Relaxed surfaces of ScSbS3 (Pnma)

Miller indices refer to the conventional cell with roughly a = 9.3 Å, b = 3.7 Å, c = 13.2 Å. A slab's termination, or an adsorbate's site, needn't be the most stable one. Unless it was free, the lattice is the bulk crystal's, which may come from another functional.

A (001) slab (12 S, 4 Sb and 4 Sc atoms), relaxed in r2SCAN+D4:
20
Lattice="3.7503 0 0 0 9.4004 0 0 0 26.9886" pbc="T T F"
S 2.813 6.458 7.417
Sb 0.938 5.044 8.409
S 0.938 0.049 8.665
Sc 2.813 8.029 9.544
S 2.813 3.194 10.086
S 0.938 6.334 10.479
Sc 0.938 1.434 10.713
S 2.813 0.023 11.676
Sb 2.813 4.297 12.396
S 0.938 2.74 13.05
S 0.938 7.441 13.939
Sb 2.813 8.997 14.593
S 2.813 4.723 15.313
Sc 0.938 6.134 16.276
S 0.938 1.634 16.51
S 2.813 7.894 16.903
Sc 2.813 3.329 17.444
S 0.938 4.749 18.324
Sb 0.938 0.344 18.58
S 2.813 1.757 19.571
